Crystal record: Al2At3 (I41/amd)

This crystal was derived from Tl2At3 (I41/amd; itself a constructed crystal) by replacing Tl by Al.

Our DFT code relaxed the cell in PBEsol, with our DFT code's soft PAW datasets, plane waves to 620 eV, Gaussian smearing of 0.1 eV. That geometry also served for MVS (VASP). A copy was also relaxed with the hybrid HSE06 (our DFT code).

Computing times, on virtual CPUs of a shared AMD EPYC server
Method | k-points | One run
PBEsol (our DFT code) | 5×5×5 | 62 s on 1 CPU
MVS (VASP) | 5×5×5 | not given
r2SCAN (VASP) | 5×5×5 | not given
HSE03 (VASP) | 6×6×6 | not given
HSE06 (our DFT code) | 5×5×5 | 95 s on 16 CPUs
One run is the wall time to compute the 10-atom cell from scratch, at fixed geometry with those k-points, plus any analysis of its bands, orbitals and charges, which differs between methods. HSE03 (VASP) takes its exact exchange from every second k-point along each axis.

PBEsol: This metal's shear constants change too much with the k-mesh or smearing to give. Spin-orbit coupling splits the 6p bands of At by 2 eV or more, so the gaps, masses and densities of states of a method without it are rough. HSE06 tends to make a metal's bands too wide and its moments too large, so a GGA is often nearer to measurement. MVS is the meta-GGA “made very simple”, a forerunner of SCAN. The density of states is a broadened average over interpolated bands, and can be 20% or more from the value at the Fermi level itself. A review of the runs doubts the density of states, as the k-mesh, or the interpolation on it, may be too coarse. A review of the runs doubts the density of states, as the k-points may have missed a band edge, or a crossing of bands.

The crystal is tetragonal (I41/amd). Its primitive cell in POSCAR format:
Al2At3
1.0
0 -6.4991 0
-6.4991 0 0
3.2495 -3.2495 -8.211
Al At
4 6
Direct
0.7007 0.2993 0.5986
0.0493 0.4507 0.9014
0.4507 0.0493 0.0986
0.2993 0.7007 0.4014
0.25 0.25 0.5
0.5 0.5 0
0.375 0.875 0.75
0.875 0.375 0.25
0.875 0.875 0.75
0.875 0.875 0.25

Method | Formation energy (eV/atom) | Volume per atom (Å³) | Density of states at E_F (states/eV per atom) | Highest phonon at Γ (cm⁻¹)
PBEsol | −0.011 | 34.68 | 0.39 | 141
HSE06 | −0.177 | 37.18 | 0.17 | n/a
MVS | n/a | n/a | 0.28 | n/a

It has no band gap in PBEsol, and the states at the Fermi level are mainly At p. It has none in HSE03 or HSE06 either. With 6×6×6 k-points in place of 5×5×5, PBEsol gives a formation energy of −0.032 eV/atom and a density of states at E_F of 0.26 states/eV per atom. The machine-learned potential PET-MAD-S 1.6 has no result, as it relaxes the crystal to another structure.

At 0 K, PBEsol finds it unstable, with imaginary vibration at the zone centre (down to 41i cm⁻¹).